Relaxed structures: Fd-3m MgAl2O4(100) on I41/amd BaCu2O2(001)

1 cell of MgAl2O4(100) on 1 of BaCu2O2(001), with [01-1] along [100]; the film is strained by −0.1% and −0.1% in the plane and +0.2% along its normal. The learned potential PET-MAD placed the film on the substrate, for up to three pairs of terminations. DFT then relaxed up to 6 Å on each side of the interface, with the rest of the substrate held and the rest of the film rigid, and the same atoms of each slab alone.

The interface (18 Al, 8 Ba, 16 Cu, 9 Mg and 52 O atoms), relaxed in r2SCAN+rVV10:
103
Lattice="5.6927 0 0 0 5.6927 0 0 0 51.2" pbc="T T F"
O 5.657 0.018 6.598
Cu 5.679 1.822 6.627
Ba 2.846 5.625 6.562
O 2.84 2.892 6.978
Cu 1.48 2.893 8.17
Cu 4.196 2.895 8.177
Ba 5.687 0.007 9.201
O 5.687 2.953 9.239
O 2.843 0.006 9.28
Cu 2.845 1.444 10.438
Cu 2.845 4.246 10.425
O 2.846 2.846 11.638
Ba 0 2.846 11.742
O 0 0 11.845
Cu 1.423 0 12.995
Cu 4.269 0 12.995
O 2.846 0 14.145
Ba 2.846 2.846 14.248
O 0 2.846 14.352
Cu 0 1.423 15.502
Cu 0 4.269 15.502
O 0 0 16.651
Ba 2.846 0 16.755
O 2.846 2.846 16.859
Cu 1.423 2.846 18.008
Cu 4.269 2.846 18.008
O 0 2.846 19.158
Ba 0 0 19.262
O 2.846 0 19.365
Cu 2.839 1.423 20.489
Cu 2.836 4.271 20.492
O 2.85 2.845 21.616
Ba 5.62 2.87 21.789
O 0.08 0.084 21.861
Cu 1.545 0.033 22.953
Cu 4.367 0.024 23.027
O 2.949 5.687 24.135
Ba 2.634 2.956 24.178
O 5.591 2.881 24.654
Cu 0.119 4.637 25.126
O 0.663 0.51 25.881
Al 5.226 1.794 26.012
O 3.525 2.084 26.29
Mg 2.326 0.5 26.865
O 5.323 1.946 27.908
Al 3.71 3.09 28.005
O 5.106 4.341 27.959
O 2.302 4.444 28.029
O 2.221 1.903 28.308
Al 0.852 3.258 28.288
Mg 5.231 0.289 28.986
O 3.597 3.191 29.97
Al 2.34 1.767 30.129
O 1.08 3.263 30.09
Al 2.386 4.642 30.108
O 1.075 0.341 30.226
O 3.649 0.35 30.195
Mg 5.152 3.205 31.13
O 2.361 1.623 32.024
O 2.368 4.775 32.025
Al 0.942 0.353 32.134
Al 3.788 0.353 32.134
O 5.208 1.623 32.244
O 5.215 4.775 32.244
Mg 2.364 3.199 33.143
O 3.941 0.349 34.044
O 0.788 0.357 34.044
Al 5.21 1.776 34.154
Al 5.211 4.622 34.153
O 0.788 3.202 34.262
O 3.94 3.196 34.262
Mg 2.364 0.353 35.163
O 5.215 1.929 36.063
O 5.208 4.469 36.062
Al 0.942 3.199 36.172
Al 3.789 3.199 36.172
O 2.369 1.929 36.282
O 2.362 4.469 36.282
Mg 5.211 0.352 37.181
O 1.094 3.196 38.082
O 3.634 3.203 38.081
Al 2.365 1.776 38.191
Al 2.364 4.622 38.191
O 1.094 0.35 38.3
O 3.634 0.356 38.3
Mg 5.208 3.26 39.192
O 2.358 1.627 40.091
O 2.364 4.77 40.114
Al 0.963 0.331 40.215
Al 3.794 0.367 40.196
O 5.288 1.641 40.243
O 5.223 4.809 40.361
Mg 2.216 3.189 41.239
O 3.947 0.485 42.035
Al 5.264 1.853 42.048
O 0.787 0.414 42.306
O 3.884 3.103 42.283
O 0.643 3.284 42.413
Al 5.122 4.712 42.375
Mg 2.601 0.449 43.483
Al 3.445 3.238 44.022
O 4.077 4.808 44.108
O 2.702 1.915 44.655

The strained slab of Fd-3m MgAl2O4(100) alone (18 Al, 9 Mg and 36 O atoms), relaxed in r2SCAN+rVV10:
63
Lattice="5.6927 0 0 0 5.6927 0 0 0 32" pbc="T T F"
O 0.788 0.73 6.502
Al 5.163 1.481 7.123
O 3.595 2.112 7.059
Mg 2.258 0.614 7.66
O 5.117 4.332 8.745
Al 3.685 3.126 8.783
O 5.295 1.887 8.874
O 2.291 4.489 8.871
O 2.22 1.948 9.127
Al 0.854 3.264 9.115
Mg 5.212 0.218 9.911
O 3.59 3.223 10.802
O 1.066 3.285 10.92
Al 2.377 4.659 10.941
O 3.633 0.367 11.047
Al 2.341 1.795 10.965
O 1.077 0.361 11.071
Mg 5.141 3.21 11.97
O 2.353 1.637 12.865
O 2.36 4.789 12.867
Al 0.934 0.367 12.975
Al 3.78 0.367 12.976
O 5.2 1.637 13.085
O 5.207 4.789 13.085
Mg 2.356 3.213 13.984
O 0.78 0.371 14.885
O 3.932 0.363 14.886
Al 5.202 1.79 14.995
Al 5.203 4.636 14.994
O 0.78 3.216 15.103
O 3.932 3.21 15.104
Mg 2.355 0.367 16.005
O 5.206 1.943 16.904
O 5.199 4.483 16.903
Al 0.934 3.213 17.013
Al 3.78 3.213 17.013
O 2.36 1.943 17.123
O 2.353 4.483 17.123
Mg 5.203 0.366 18.022
O 1.086 3.21 18.923
O 3.626 3.217 18.923
Al 2.357 1.79 19.032
Al 2.355 4.636 19.033
O 1.086 0.364 19.141
O 3.626 0.37 19.141
Mg 5.2 3.274 20.034
O 2.35 1.641 20.932
Al 3.786 0.381 21.038
O 2.356 4.784 20.955
Al 0.955 0.345 21.056
O 5.28 1.655 21.084
O 5.215 4.823 21.202
Mg 2.208 3.203 22.08
O 3.938 0.499 22.876
Al 5.256 1.867 22.889
O 0.779 0.429 23.147
O 3.876 3.117 23.124
Al 5.114 4.726 23.216
O 0.634 3.298 23.254
Mg 2.593 0.463 24.325
Al 3.437 3.252 24.863
O 4.069 4.822 24.949
O 2.694 1.929 25.496
